Relaxed surfaces of MgIrB (P6222)

Miller indices refer to the conventional cell with roughly a = 5.3 Å, c = 9.4 Å. A slab's termination, or an adsorbate's site, needn't be the most stable one. Unless it was free, the lattice is the bulk crystal's, which may come from another functional.

A (10-10) slab (12 B, 12 Ir and 12 Mg atoms), relaxed in RPBE with the first 24 atoms held:
36
Lattice="5.3357 0 0 0 9.5281 0 0 0 22.6124" pbc="T T F"
Mg 2.668 1.588 5.618
Mg 0 6.352 5.9
Mg 0.068 3.308 6.021
Ir 2.747 4.334 6.008
Ir 2.589 8.37 6.008
Mg 5.267 9.397 6.021
B 2.668 6.352 6.673
B 3.167 0.009 7.665
B 2.168 3.167 7.665
Ir 1.334 1.168 8.22
Ir 4.002 2.008 8.22
Mg 4.002 4.764 8.22
Ir 1.334 5.184 8.22
Ir 4.002 7.52 8.22
Mg 1.334 7.94 8.22
B 4.824 0 8.695
B 0.512 3.176 8.695
B 0 6.352 9.582
Mg 2.668 0 10.531
Mg 0 1.588 10.531
Mg 2.668 3.176 10.531
Ir 0 4.344 10.531
Mg 2.668 6.352 10.531
Ir 0 8.36 10.531
B 0 6.352 11.526
B 0.486 0.003 12.51
B 4.85 3.173 12.51
Ir 3.978 1.125 12.717
Ir 1.358 2.051 12.717
Ir 3.875 5.135 12.771
Ir 1.461 7.569 12.771
B 2.217 0.037 12.977
B 3.119 3.139 12.977
Mg 1.15 4.721 13.279
Mg 4.186 7.983 13.279
B 2.668 6.352 13.763

A (10-10) slab (12 B, 12 Ir and 12 Mg atoms), relaxed in RPBE with the first 19 atoms held:
36
Lattice="5.3357 0 0 0 9.5281 0 0 0 22.6124" pbc="T T F"
B 2.668 6.352 6.357
Mg 1.15 4.723 6.842
Mg 4.186 7.981 6.842
B 2.217 0.034 7.136
B 3.119 3.142 7.136
Ir 3.876 5.136 7.35
Ir 1.46 7.568 7.35
Ir 3.978 1.126 7.395
Ir 1.358 2.05 7.395
B 0.485 0.003 7.603
B 4.851 3.173 7.603
B 0 6.352 8.632
Mg 2.668 0 9.582
Mg 0 1.588 9.582
Mg 2.668 3.176 9.582
Ir 0 4.344 9.582
Mg 2.668 6.352 9.582
Ir 0 8.36 9.582
B 0 6.352 10.531
B 0.57 3.196 11.4
B 4.765 9.508 11.4
Ir 1.419 5.201 11.812
Ir 3.916 7.503 11.812
Ir 1.332 1.216 11.929
Ir 4.003 1.96 11.929
Mg 4.056 4.763 11.857
Mg 1.28 7.941 11.857
B 3.151 0.011 12.457
B 2.185 3.165 12.457
B 2.668 6.352 13.384
Mg 0.087 3.305 14.091
Ir 2.772 4.343 14.068
Ir 2.564 8.362 14.068
Mg 5.249 9.399 14.091
Mg 0 6.352 14.175
Mg 2.668 1.588 14.516

A (10-10) slab with C added as an adsorbate (12 B, 1 C, 12 Ir and 12 Mg atoms), relaxed in RPBE with the first 19 atoms held:
37
Lattice="5.3357 0 0 0 9.5281 0 0 0 22.6124" pbc="T T F"
B 2.668 6.352 6.357
Mg 1.15 4.723 6.842
Mg 4.186 7.981 6.842
B 2.217 0.034 7.136
B 3.119 3.142 7.136
Ir 3.876 5.136 7.35
Ir 1.46 7.568 7.35
Ir 3.978 1.126 7.395
Ir 1.358 2.05 7.395
B 0.485 0.003 7.603
B 4.851 3.173 7.603
B 0 6.352 8.632
Mg 2.668 0 9.582
Mg 0 1.588 9.582
Mg 2.668 3.176 9.582
Ir 0 4.344 9.582
Mg 2.668 6.352 9.582
Ir 0 8.36 9.582
B 0 6.352 10.531
B 4.807 0.019 11.414
B 0.529 3.156 11.414
Ir 1.357 5.154 11.841
Ir 3.98 7.549 11.843
Mg 4.023 4.752 11.853
Mg 1.313 7.95 11.852
Ir 1.339 1.178 11.96
Ir 3.996 1.997 11.96
B 3.148 0.013 12.417
B 2.187 3.162 12.417
B 2.67 6.351 13.064
Mg 0.103 3.284 14.052
Mg 5.231 9.417 14.051
Ir 2.738 4.495 14.188
Mg 0.01 6.35 14.179
Ir 2.593 8.209 14.187
Mg 2.667 1.588 14.487
C 2.668 6.352 14.81

A (10-10) slab with C added as an adsorbate (12 B, 1 C, 12 Ir and 12 Mg atoms), relaxed in RPBE with the first 19 atoms held:
37
Lattice="5.3357 0 0 0 9.5281 0 0 0 22.6124" pbc="T T F"
B 2.668 6.352 6.357
Mg 1.15 4.723 6.842
Mg 4.186 7.981 6.842
B 2.217 0.034 7.136
B 3.119 3.142 7.136
Ir 3.876 5.136 7.35
Ir 1.46 7.568 7.35
Ir 3.978 1.126 7.395
Ir 1.358 2.05 7.395
B 0.485 0.003 7.603
B 4.851 3.173 7.603
B 0 6.352 8.632
Mg 2.668 0 9.582
Mg 0 1.588 9.582
Mg 2.668 3.176 9.582
Ir 0 4.344 9.582
Mg 2.668 6.352 9.582
Ir 0 8.36 9.582
B 0 6.352 10.531
B 0.568 3.199 11.402
B 4.799 9.526 11.382
Mg 4.019 4.795 11.823
Ir 1.346 5.179 11.842
Ir 3.906 7.511 11.821
Ir 1.385 1.193 11.868
Ir 4.063 1.997 11.945
Mg 1.26 7.961 11.913
B 3.218 0.06 12.424
B 2.241 3.098 12.382
B 2.609 6.508 13.308
Ir 2.805 4.202 14.013
Mg 0.02 0.084 14.129
Mg 0.155 3.519 14.101
C 1.493 5.741 14.079
Ir 2.76 8.555 14.1
Mg 4.833 6.563 14.416
Mg 2.756 1.635 14.649
